Relaxed surfaces of Fe2RhBO6 (P21/c)

Miller indices refer to the conventional cell with roughly a = 8.6 Å, b = 4.5 Å, c = 10.1 Å, beta = 90.1°. A slab's termination, or an adsorbate's site, needn't be the most stable one. Unless it was free, the lattice is the bulk crystal's, which may come from another functional.

A (001) slab with O2H added as an adsorbate (B16Fe32HO98Rh16, net moment 1 μB), relaxed in r2SCAN+U with the first 56 atoms held:
163
Lattice="8.968 0 0 0 17.1207 0 0 0 23.8084" pbc="T T F"
O 5.535 13.553 5.95
O 1.052 4.993 5.95
O 5.536 4.993 5.95
O 1.197 7.989 5.966
O 5.69 7.989 5.965
O 1.053 13.553 5.95
O 1.203 16.549 5.966
O 5.684 16.549 5.966
O 1.217 2.214 6.509
O 5.702 2.214 6.509
O 1.219 10.775 6.509
O 5.7 10.774 6.508
Fe 1.92 6.439 6.582
Fe 6.408 6.436 6.582
Fe 1.923 14.998 6.583
Fe 6.405 14.998 6.582
Fe 0.165 0.551 6.892
Fe 4.648 0.553 6.893
Fe 0.162 9.114 6.894
Fe 4.65 9.11 6.892
Rh 0.03 3.765 6.981
Rh 4.513 3.765 6.981
Rh 0.03 12.326 6.981
Rh 4.513 12.325 6.981
O 3.433 5.363 7.687
O 7.917 5.364 7.688
O 3.433 13.924 7.688
O 7.917 13.924 7.686
B 1.881 2.178 7.811
O 3.306 2.18 7.842
B 6.365 2.179 7.812
O 7.79 2.181 7.844
O 3.511 7.725 7.798
O 7.996 7.726 7.803
B 1.881 10.739 7.812
O 3.306 10.741 7.845
B 6.364 10.738 7.811
O 7.79 10.739 7.841
O 3.512 16.286 7.802
O 7.996 16.286 7.8
O 1.049 6.493 8.422
B 4.091 6.512 8.412
O 5.533 6.493 8.421
B 8.575 6.513 8.414
O 1.049 15.053 8.422
B 4.091 15.073 8.414
O 5.533 15.054 8.422
B 8.575 15.073 8.413
O 1.249 1.009 8.532
O 5.733 1.01 8.533
O 1.249 9.57 8.533
O 5.733 9.569 8.532
O 5.649 11.932 8.55
O 1.165 3.372 8.55
O 5.649 3.372 8.55
O 1.164 11.933 8.551
Rh 2.199 4.961 9.303
Rh 6.683 4.963 9.293
Rh 2.199 13.522 9.303
Rh 6.683 13.522 9.301
Fe 2.226 8.08 9.357
Fe 6.722 8.087 9.352
Fe 2.234 16.646 9.364
Fe 6.715 16.642 9.351
Fe 4.304 2.187 9.756
Fe 8.796 2.183 9.756
O 7.975 6.45 9.807
O 3.492 6.451 9.807
Fe 4.31 10.745 9.764
Fe 8.801 10.752 9.763
O 3.491 15.01 9.809
O 7.975 15.011 9.807
O 3.303 3.675 10.304
O 7.79 3.676 10.287
O 3.301 12.232 10.302
O 7.786 12.233 10.299
O 3.29 0.749 10.38
O 7.774 0.745 10.372
O 3.293 9.299 10.379
O 7.788 9.305 10.374
O 5.675 7.822 10.941
O 1.186 16.384 10.946
O 5.661 16.377 10.935
O 1.18 4.891 11.009
O 5.658 4.893 10.993
O 1.186 7.796 10.954
O 1.18 13.449 11.012
O 5.664 13.446 11.009
O 0.979 2.116 11.492
O 5.45 2.102 11.484
Fe 4.654 6.38 11.533
O 0.995 10.669 11.507
O 5.477 10.67 11.506
Fe 0.154 6.35 11.564
Fe 0.171 14.94 11.55
Fe 4.654 14.932 11.554
Fe 2.247 0.499 11.978
Fe 6.718 0.482 11.953
Rh 2.27 3.595 12.012
Rh 6.756 3.603 11.981
Fe 2.243 9.024 11.965
Fe 6.748 9.036 11.962
Rh 2.284 12.161 12.012
Rh 6.769 12.162 12.008
O 7.803 5.195 12.749
O 3.323 5.166 12.779
O 3.239 7.537 12.794
O 7.732 7.552 12.787
O 3.314 13.757 12.766
O 7.803 13.751 12.756
O 3.225 16.123 12.785
O 7.705 16.114 12.772
B 0.373 2.045 12.887
O 3.39 2.083 12.911
B 4.82 2.058 12.87
O 7.898 2.068 12.874
B 0.394 10.605 12.9
O 3.437 10.627 12.891
B 4.878 10.617 12.896
O 7.92 10.627 12.889
O 5.673 6.356 13.444
O 0.94 0.832 13.5
O 5.427 0.864 13.516
O 1.215 6.341 13.547
B 2.629 6.365 13.528
B 7.111 6.354 13.488
O 0.972 9.391 13.512
O 5.465 9.404 13.516
O 1.173 14.942 13.471
O 5.655 14.94 13.458
B 7.079 14.946 13.493
B 2.597 14.951 13.502
O 1.028 3.198 13.597
O 5.512 3.215 13.55
O 1.049 11.756 13.627
O 5.533 11.766 13.622
Rh 4.522 4.781 14.316
Rh 4.455 13.368 14.331
Rh 8.932 13.359 14.329
Rh 8.918 4.74 14.388
Fe 4.333 8.042 14.412
Fe 8.809 7.993 14.429
Fe 4.273 16.614 14.428
Fe 8.787 16.578 14.416
Fe 6.979 2.093 14.691
Fe 2.558 10.695 14.727
Fe 7.053 10.681 14.73
O 3.367 6.334 14.811
O 7.752 6.343 14.809
O 3.267 14.925 14.806
O 7.742 14.908 14.796
Fe 2.4 2.188 14.927
O 7.729 0.57 15.328
O 3.605 3.601 15.332
O 7.554 3.679 15.291
O 3.27 9.134 15.342
O 7.776 9.132 15.349
O 3.251 0.631 15.352
O 3.432 12.135 15.36
O 7.912 12.131 15.363
O 0.904 4.214 16.179
O 1.167 2.779 16.274
H 0.076 4.209 16.698

A (001) slab with OH added as an adsorbate (B16Fe32HO97Rh16, net moment 1 μB), relaxed in r2SCAN+U with the first 56 atoms held:
162
Lattice="8.968 0 0 0 17.1207 0 0 0 23.8084" pbc="T T F"
O 5.535 13.553 5.95
O 1.052 4.993 5.95
O 5.536 4.993 5.95
O 1.197 7.989 5.966
O 5.69 7.989 5.965
O 1.053 13.553 5.95
O 1.203 16.549 5.966
O 5.684 16.549 5.966
O 1.217 2.214 6.509
O 5.702 2.214 6.509
O 1.219 10.775 6.509
O 5.7 10.774 6.508
Fe 1.92 6.439 6.582
Fe 6.408 6.436 6.582
Fe 1.923 14.998 6.583
Fe 6.405 14.998 6.582
Fe 0.165 0.551 6.892
Fe 4.648 0.553 6.893
Fe 0.162 9.114 6.894
Fe 4.65 9.11 6.892
Rh 0.03 3.765 6.981
Rh 4.513 3.765 6.981
Rh 0.03 12.326 6.981
Rh 4.513 12.325 6.981
O 3.433 5.363 7.687
O 7.917 5.364 7.688
O 3.433 13.924 7.688
O 7.917 13.924 7.686
B 1.881 2.178 7.811
O 3.306 2.18 7.842
B 6.365 2.179 7.812
O 7.79 2.181 7.844
O 3.511 7.725 7.798
O 7.996 7.726 7.803
B 1.881 10.739 7.812
O 3.306 10.741 7.845
B 6.364 10.738 7.811
O 7.79 10.739 7.841
O 3.512 16.286 7.802
O 7.996 16.286 7.8
O 1.049 6.493 8.422
B 4.091 6.512 8.412
O 5.533 6.493 8.421
B 8.575 6.513 8.414
O 1.049 15.053 8.422
B 4.091 15.073 8.414
O 5.533 15.054 8.422
B 8.575 15.073 8.413
O 1.249 1.009 8.532
O 5.733 1.01 8.533
O 1.249 9.57 8.533
O 5.733 9.569 8.532
O 5.649 11.932 8.55
O 1.165 3.372 8.55
O 5.649 3.372 8.55
O 1.164 11.933 8.551
Rh 2.199 4.962 9.309
Rh 6.682 4.963 9.293
Rh 2.199 13.521 9.302
Rh 6.683 13.521 9.301
Fe 6.717 16.644 9.347
Fe 2.229 8.08 9.359
Fe 6.718 8.086 9.353
Fe 2.234 16.644 9.353
Fe 4.305 2.189 9.758
Fe 8.805 2.189 9.761
O 7.975 6.449 9.806
O 3.493 6.451 9.808
Fe 4.312 10.745 9.763
Fe 8.8 10.749 9.763
O 3.492 15.01 9.808
O 7.975 15.01 9.806
O 3.291 3.669 10.315
O 7.796 3.679 10.28
O 3.303 12.233 10.3
O 7.787 12.234 10.3
O 3.291 0.746 10.374
O 7.786 0.743 10.367
O 3.295 9.301 10.377
O 7.783 9.306 10.372
O 5.673 7.817 10.941
O 1.183 16.376 10.935
O 5.667 16.376 10.934
O 1.187 4.896 11.025
O 5.656 4.883 10.994
O 1.185 7.802 10.951
O 1.18 13.447 11.01
O 5.665 13.449 11.01
O 0.992 2.127 11.515
O 5.469 2.095 11.486
O 0.994 10.671 11.505
O 5.477 10.673 11.503
Fe 0.168 14.932 11.546
Fe 0.147 6.358 11.553
Fe 4.657 6.371 11.556
Fe 4.653 14.933 11.55
Fe 6.733 0.477 11.944
Fe 2.241 0.48 11.962
Rh 2.283 3.605 12.03
Rh 6.766 3.599 11.978
Fe 2.249 9.026 11.965
Fe 6.739 9.036 11.96
Rh 2.285 12.161 12.009
Rh 6.769 12.163 12.009
O 7.791 5.202 12.746
O 3.333 5.186 12.785
O 3.229 7.548 12.798
O 7.743 7.561 12.779
O 3.316 13.754 12.76
O 7.799 13.755 12.761
O 3.23 16.116 12.778
O 7.71 16.116 12.778
B 0.393 2.04 12.908
O 3.425 2.066 12.891
B 4.862 2.055 12.875
O 7.916 2.069 12.875
B 0.395 10.614 12.897
O 3.437 10.63 12.889
B 4.879 10.614 12.896
O 7.921 10.63 12.889
O 0.948 0.811 13.485
O 5.458 0.853 13.523
O 1.198 6.354 13.542
B 2.627 6.371 13.542
O 5.677 6.398 13.451
B 7.107 6.367 13.473
O 0.978 9.404 13.515
O 5.465 9.405 13.512
O 1.173 14.943 13.466
B 2.599 14.946 13.498
O 5.656 14.946 13.466
B 7.08 14.949 13.498
O 5.53 3.205 13.565
O 1.049 11.765 13.623
O 5.534 11.766 13.622
O 1.058 3.175 13.673
Rh 4.519 4.8 14.322
Rh 4.452 13.363 14.33
Rh 8.935 13.361 14.33
Rh 8.943 4.797 14.423
Fe 4.333 8.022 14.422
Fe 8.817 8.021 14.415
Fe 4.29 16.586 14.424
Fe 8.803 16.573 14.411
Fe 6.98 2.087 14.665
Fe 2.566 10.689 14.728
Fe 7.046 10.685 14.726
Fe 2.595 2.19 14.775
O 3.337 6.353 14.822
O 7.759 6.36 14.807
O 3.259 14.913 14.802
O 7.747 14.917 14.801
O 7.668 3.669 15.195
O 3.245 0.583 15.346
O 7.78 0.606 15.333
O 3.287 9.142 15.349
O 7.773 9.137 15.349
O 3.649 3.506 15.389
O 3.431 12.136 15.363
O 7.912 12.132 15.36
O 1.092 4.729 15.945
H 0.637 5.154 16.688

A (001) slab with OH added as an adsorbate (B16Fe32HO97Rh16, net moment 3 μB), relaxed in r2SCAN+U with the first 56 atoms held:
162
Lattice="8.968 0 0 0 17.1207 0 0 0 23.8084" pbc="T T F"
O 5.535 13.553 5.95
O 1.052 4.993 5.95
O 5.536 4.993 5.95
O 1.197 7.989 5.966
O 5.69 7.989 5.965
O 1.053 13.553 5.95
O 1.203 16.549 5.966
O 5.684 16.549 5.966
O 1.217 2.214 6.509
O 5.702 2.214 6.509
O 1.219 10.775 6.509
O 5.7 10.774 6.508
Fe 1.92 6.439 6.582
Fe 6.408 6.436 6.582
Fe 1.923 14.998 6.583
Fe 6.405 14.998 6.582
Fe 0.165 0.551 6.892
Fe 4.648 0.553 6.893
Fe 0.162 9.114 6.894
Fe 4.65 9.11 6.892
Rh 0.03 3.765 6.981
Rh 4.513 3.765 6.981
Rh 0.03 12.326 6.981
Rh 4.513 12.325 6.981
O 3.433 5.363 7.687
O 7.917 5.364 7.688
O 3.433 13.924 7.688
O 7.917 13.924 7.686
B 1.881 2.178 7.811
O 3.306 2.18 7.842
B 6.365 2.179 7.812
O 7.79 2.181 7.844
O 3.511 7.725 7.798
O 7.996 7.726 7.803
B 1.881 10.739 7.812
O 3.306 10.741 7.845
B 6.364 10.738 7.811
O 7.79 10.739 7.841
O 3.512 16.286 7.802
O 7.996 16.286 7.8
O 1.049 6.493 8.422
B 4.091 6.512 8.412
O 5.533 6.493 8.421
B 8.575 6.513 8.414
O 1.049 15.053 8.422
B 4.091 15.073 8.414
O 5.533 15.054 8.422
B 8.575 15.073 8.413
O 1.249 1.009 8.532
O 5.733 1.01 8.533
O 1.249 9.57 8.533
O 5.733 9.569 8.532
O 5.649 11.932 8.55
O 1.165 3.372 8.55
O 5.649 3.372 8.55
O 1.164 11.933 8.551
Rh 2.197 4.964 9.313
Rh 6.68 4.962 9.293
Fe 6.711 8.087 9.348
Rh 2.202 13.521 9.303
Rh 6.686 13.52 9.301
Fe 6.717 16.644 9.349
Fe 2.232 8.082 9.356
Fe 2.233 16.643 9.356
Fe 4.299 2.192 9.761
Fe 8.803 2.189 9.762
O 3.493 6.451 9.808
O 7.971 6.45 9.8
Fe 4.321 10.748 9.767
Fe 8.807 10.748 9.763
O 3.493 15.009 9.809
O 7.977 15.009 9.807
O 3.286 3.673 10.327
O 7.794 3.679 10.282
O 3.311 12.234 10.3
O 7.795 12.233 10.296
O 3.287 0.748 10.377
O 7.783 0.745 10.373
O 3.303 9.302 10.371
O 7.791 9.301 10.359
O 5.657 7.829 10.929
O 1.182 16.374 10.938
O 5.666 16.374 10.936
O 1.18 4.908 11.031
O 5.658 4.89 10.999
O 1.199 7.804 10.953
O 1.187 13.441 11.016
O 5.671 13.445 11.013
O 0.987 2.133 11.52
O 5.462 2.094 11.487
Fe 0.122 6.376 11.522
O 1.014 10.657 11.51
O 5.49 10.667 11.506
Fe 0.172 14.927 11.55
Fe 4.656 6.38 11.554
Fe 4.657 14.928 11.555
Fe 6.727 0.476 11.949
Fe 2.237 0.481 11.966
Rh 2.269 3.615 12.039
Rh 6.764 3.598 11.981
Fe 2.271 9.029 11.961
Fe 6.76 9.025 11.952
Rh 2.296 12.156 12.012
Rh 6.779 12.159 12.008
O 7.747 7.517 12.681
O 3.313 5.206 12.8
O 7.796 5.18 12.765
O 3.253 7.565 12.811
O 3.318 13.754 12.763
O 7.806 13.752 12.762
O 3.226 16.117 12.783
O 7.709 16.116 12.783
B 0.385 2.04 12.911
O 3.416 2.073 12.895
B 4.853 2.058 12.876
O 7.909 2.069 12.878
B 0.411 10.605 12.902
O 3.459 10.619 12.895
B 4.901 10.619 12.904
O 7.94 10.616 12.873
B 7.123 6.392 13.436
O 0.942 0.811 13.483
O 5.448 0.858 13.528
O 5.69 6.411 13.453
O 1.011 9.41 13.541
O 5.513 9.415 13.532
O 1.173 14.937 13.475
B 2.6 14.943 13.503
O 5.66 14.939 13.466
B 7.083 14.945 13.502
O 5.523 3.21 13.56
O 1.197 6.427 13.565
B 2.639 6.405 13.556
O 1.058 11.763 13.618
O 5.549 11.77 13.619
O 1.04 3.178 13.683
Rh 4.523 4.806 14.322
Rh 8.935 13.346 14.33
Rh 4.457 13.357 14.328
Rh 8.939 4.816 14.431
Fe 4.375 8.021 14.43
Fe 8.93 7.963 14.355
Fe 4.279 16.592 14.43
Fe 8.798 16.574 14.414
Fe 6.981 2.106 14.67
Fe 7.099 10.607 14.704
Fe 2.577 10.664 14.736
Fe 2.594 2.203 14.782
O 3.346 6.366 14.836
O 7.803 6.436 14.773
O 3.265 14.911 14.806
O 7.749 14.911 14.804
O 7.621 3.726 15.183
O 3.231 0.59 15.349
O 7.785 0.626 15.331
O 7.942 9.058 15.28
O 7.916 12.087 15.338
O 3.673 3.505 15.389
O 3.353 9.147 15.368
O 3.427 12.13 15.354
O 1.126 4.667 15.918
H 1.027 5.416 16.521

A (001) slab with OH added as an adsorbate (B16Fe32HO97Rh16, net moment 1 μB), relaxed in r2SCAN+U with the first 56 atoms held:
162
Lattice="8.968 0 0 0 17.1207 0 0 0 23.8084" pbc="T T F"
O 5.535 13.553 5.95
O 1.052 4.993 5.95
O 5.536 4.993 5.95
O 1.197 7.989 5.966
O 5.69 7.989 5.965
O 1.053 13.553 5.95
O 1.203 16.549 5.966
O 5.684 16.549 5.966
O 1.217 2.214 6.509
O 5.702 2.214 6.509
O 1.219 10.775 6.509
O 5.7 10.774 6.508
Fe 1.92 6.439 6.582
Fe 6.408 6.436 6.582
Fe 1.923 14.998 6.583
Fe 6.405 14.998 6.582
Fe 0.165 0.551 6.892
Fe 4.648 0.553 6.893
Fe 0.162 9.114 6.894
Fe 4.65 9.11 6.892
Rh 0.03 3.765 6.981
Rh 4.513 3.765 6.981
Rh 0.03 12.326 6.981
Rh 4.513 12.325 6.981
O 3.433 5.363 7.687
O 7.917 5.364 7.688
O 3.433 13.924 7.688
O 7.917 13.924 7.686
B 1.881 2.178 7.811
O 3.306 2.18 7.842
B 6.365 2.179 7.812
O 7.79 2.181 7.844
O 3.511 7.725 7.798
O 7.996 7.726 7.803
B 1.881 10.739 7.812
O 3.306 10.741 7.845
B 6.364 10.738 7.811
O 7.79 10.739 7.841
O 3.512 16.286 7.802
O 7.996 16.286 7.8
O 1.049 6.493 8.422
B 4.091 6.512 8.412
O 5.533 6.493 8.421
B 8.575 6.513 8.414
O 1.049 15.053 8.422
B 4.091 15.073 8.414
O 5.533 15.054 8.422
B 8.575 15.073 8.413
O 1.249 1.009 8.532
O 5.733 1.01 8.533
O 1.249 9.57 8.533
O 5.733 9.569 8.532
O 5.649 11.932 8.55
O 1.165 3.372 8.55
O 5.649 3.372 8.55
O 1.164 11.933 8.551
Rh 2.199 4.962 9.309
Rh 6.682 4.964 9.293
Rh 2.2 13.522 9.302
Rh 6.683 13.521 9.3
Fe 6.717 16.644 9.347
Fe 2.23 8.08 9.359
Fe 6.718 8.086 9.353
Fe 2.234 16.644 9.354
Fe 4.304 2.188 9.758
Fe 8.803 2.189 9.759
O 7.975 6.45 9.806
O 3.493 6.451 9.808
Fe 4.311 10.746 9.763
Fe 8.801 10.75 9.763
O 3.492 15.01 9.808
O 7.975 15.01 9.806
O 3.293 3.671 10.318
O 7.797 3.681 10.278
O 3.302 12.233 10.301
O 7.788 12.234 10.299
O 3.291 0.747 10.373
O 7.784 0.743 10.368
O 3.296 9.301 10.379
O 7.784 9.306 10.372
O 5.672 7.817 10.941
O 1.183 16.375 10.934
O 5.667 16.376 10.934
O 1.187 4.898 11.026
O 5.657 4.885 10.994
O 1.186 7.802 10.953
O 1.181 13.448 11.011
O 5.665 13.448 11.009
O 0.99 2.128 11.508
O 5.467 2.092 11.487
O 0.996 10.671 11.506
O 5.478 10.674 11.503
Fe 0.167 14.933 11.545
Fe 0.147 6.36 11.552
Fe 4.657 6.372 11.555
Fe 4.655 14.932 11.553
Fe 6.731 0.477 11.945
Fe 2.24 0.481 11.962
Rh 2.28 3.604 12.029
Rh 6.765 3.598 11.976
Fe 2.252 9.024 11.967
Fe 6.739 9.037 11.959
Rh 2.285 12.161 12.011
Rh 6.77 12.163 12.008
O 3.336 5.182 12.793
O 7.789 5.198 12.751
O 3.233 7.544 12.802
O 7.743 7.56 12.775
O 3.314 13.756 12.763
O 7.802 13.753 12.76
O 3.229 16.119 12.78
O 7.708 16.115 12.777
B 0.389 2.032 12.9
O 3.422 2.07 12.896
B 4.858 2.059 12.877
O 7.912 2.066 12.871
B 0.396 10.613 12.898
O 3.438 10.63 12.89
B 4.879 10.616 12.896
O 7.923 10.631 12.888
O 0.941 0.803 13.47
O 5.453 0.858 13.533
O 1.201 6.349 13.542
B 2.634 6.363 13.545
O 5.68 6.403 13.455
B 7.108 6.37 13.477
O 0.979 9.401 13.514
O 5.466 9.408 13.514
O 1.173 14.945 13.47
B 2.6 14.948 13.5
O 5.656 14.941 13.461
B 7.079 14.947 13.496
O 5.533 3.209 13.556
O 1.05 11.763 13.625
O 5.534 11.768 13.621
O 1.051 3.166 13.666
Rh 4.533 4.799 14.327
Rh 4.454 13.365 14.33
Rh 8.934 13.361 14.331
Rh 8.945 4.788 14.409
Fe 4.335 8.021 14.425
Fe 8.816 8.021 14.412
Fe 4.274 16.601 14.43
Fe 8.807 16.57 14.406
Fe 6.982 2.084 14.666
Fe 2.569 10.691 14.73
Fe 7.046 10.685 14.725
Fe 2.6 2.219 14.79
O 3.339 6.35 14.831
O 7.77 6.362 14.806
O 3.263 14.917 14.805
O 7.744 14.917 14.8
O 7.643 3.69 15.175
O 3.22 0.594 15.346
O 7.793 0.612 15.331
O 7.774 9.137 15.345
O 3.708 3.489 15.407
O 3.289 9.142 15.352
O 3.434 12.138 15.365
O 7.91 12.133 15.361
O 1.16 4.606 15.873
H 1.039 5.304 16.53

A (001) slab with OH added as an adsorbate (B16Fe32HO97Rh16, net moment 1 μB), relaxed in r2SCAN+U with the first 56 atoms held:
162
Lattice="8.968 0 0 0 17.1207 0 0 0 23.8084" pbc="T T F"
O 5.535 13.553 5.95
O 1.052 4.993 5.95
O 5.536 4.993 5.95
O 1.197 7.989 5.966
O 5.69 7.989 5.965
O 1.053 13.553 5.95
O 1.203 16.549 5.966
O 5.684 16.549 5.966
O 1.217 2.214 6.509
O 5.702 2.214 6.509
O 1.219 10.775 6.509
O 5.7 10.774 6.508
Fe 1.92 6.439 6.582
Fe 6.408 6.436 6.582
Fe 1.923 14.998 6.583
Fe 6.405 14.998 6.582
Fe 0.165 0.551 6.892
Fe 4.648 0.553 6.893
Fe 0.162 9.114 6.894
Fe 4.65 9.11 6.892
Rh 0.03 3.765 6.981
Rh 4.513 3.765 6.981
Rh 0.03 12.326 6.981
Rh 4.513 12.325 6.981
O 3.433 5.363 7.687
O 7.917 5.364 7.688
O 3.433 13.924 7.688
O 7.917 13.924 7.686
B 1.881 2.178 7.811
O 3.306 2.18 7.842
B 6.365 2.179 7.812
O 7.79 2.181 7.844
O 3.511 7.725 7.798
O 7.996 7.726 7.803
B 1.881 10.739 7.812
O 3.306 10.741 7.845
B 6.364 10.738 7.811
O 7.79 10.739 7.841
O 3.512 16.286 7.802
O 7.996 16.286 7.8
O 1.049 6.493 8.422
B 4.091 6.512 8.412
O 5.533 6.493 8.421
B 8.575 6.513 8.414
O 1.049 15.053 8.422
B 4.091 15.073 8.414
O 5.533 15.054 8.422
B 8.575 15.073 8.413
O 1.249 1.009 8.532
O 5.733 1.01 8.533
O 1.249 9.57 8.533
O 5.733 9.569 8.532
O 5.649 11.932 8.55
O 1.165 3.372 8.55
O 5.649 3.372 8.55
O 1.164 11.933 8.551
Rh 2.199 4.962 9.309
Rh 6.682 4.964 9.294
Rh 2.2 13.522 9.302
Rh 6.683 13.521 9.3
Fe 6.717 16.644 9.346
Fe 2.229 8.08 9.359
Fe 6.718 8.085 9.354
Fe 2.233 16.644 9.353
Fe 4.304 2.188 9.758
Fe 8.804 2.19 9.76
O 7.975 6.45 9.806
O 3.493 6.451 9.808
Fe 4.311 10.745 9.763
Fe 8.8 10.75 9.763
O 3.492 15.01 9.808
O 7.975 15.01 9.806
O 3.292 3.671 10.316
O 7.795 3.679 10.28
O 3.303 12.233 10.3
O 7.787 12.235 10.299
O 3.292 0.745 10.372
O 7.786 0.743 10.366
O 3.295 9.301 10.378
O 7.783 9.306 10.373
O 5.671 7.818 10.941
O 1.183 16.375 10.934
O 5.668 16.376 10.934
O 1.185 4.895 11.025
O 5.657 4.886 10.995
O 1.185 7.802 10.953
O 1.18 13.448 11.011
O 5.665 13.449 11.01
O 0.991 2.128 11.51
O 5.466 2.092 11.484
O 0.994 10.672 11.505
O 5.478 10.674 11.503
Fe 0.167 14.933 11.545
Fe 0.149 6.359 11.558
Fe 4.656 6.372 11.557
Fe 4.654 14.934 11.551
Fe 6.734 0.479 11.942
Fe 2.241 0.481 11.961
Rh 2.281 3.604 12.029
Rh 6.764 3.598 11.977
Fe 2.251 9.026 11.966
Fe 6.738 9.037 11.96
Rh 2.285 12.162 12.01
Rh 6.769 12.164 12.009
O 3.335 5.184 12.79
O 7.785 5.195 12.758
O 3.231 7.547 12.801
O 7.742 7.56 12.776
O 3.314 13.756 12.761
O 7.8 13.757 12.761
O 3.23 16.117 12.778
O 7.709 16.12 12.78
B 0.39 2.036 12.903
O 3.422 2.066 12.891
B 4.858 2.058 12.873
O 7.914 2.065 12.871
B 0.395 10.616 12.897
O 3.437 10.631 12.889
B 4.879 10.616 12.897
O 7.922 10.632 12.889
O 0.946 0.806 13.475
O 5.457 0.857 13.528
O 1.199 6.352 13.538
B 2.629 6.367 13.544
O 5.677 6.404 13.459
B 7.107 6.369 13.48
O 0.979 9.405 13.514
O 5.465 9.407 13.513
O 1.173 14.946 13.468
B 2.599 14.947 13.498
O 5.656 14.946 13.465
B 7.08 14.951 13.499
O 5.526 3.208 13.555
O 1.049 11.767 13.623
O 5.534 11.768 13.622
O 1.053 3.17 13.669
Rh 4.525 4.798 14.325
Rh 4.452 13.365 14.33
Rh 8.934 13.364 14.331
Rh 8.944 4.793 14.42
Fe 4.333 8.021 14.424
Fe 8.813 8.028 14.412
Fe 4.282 16.592 14.426
Fe 8.81 16.573 14.409
Fe 6.971 2.07 14.661
Fe 2.566 10.69 14.728
Fe 7.046 10.691 14.726
Fe 2.597 2.201 14.782
O 3.334 6.351 14.827
O 7.771 6.368 14.809
O 3.259 14.915 14.803
O 7.746 14.921 14.802
O 7.631 3.698 15.187
O 3.232 0.585 15.345
O 7.806 0.619 15.343
O 7.773 9.144 15.348
O 3.684 3.49 15.397
O 3.286 9.143 15.351
O 3.432 12.137 15.363
O 7.911 12.137 15.362
O 1.127 4.64 15.908
H 0.864 5.249 16.611
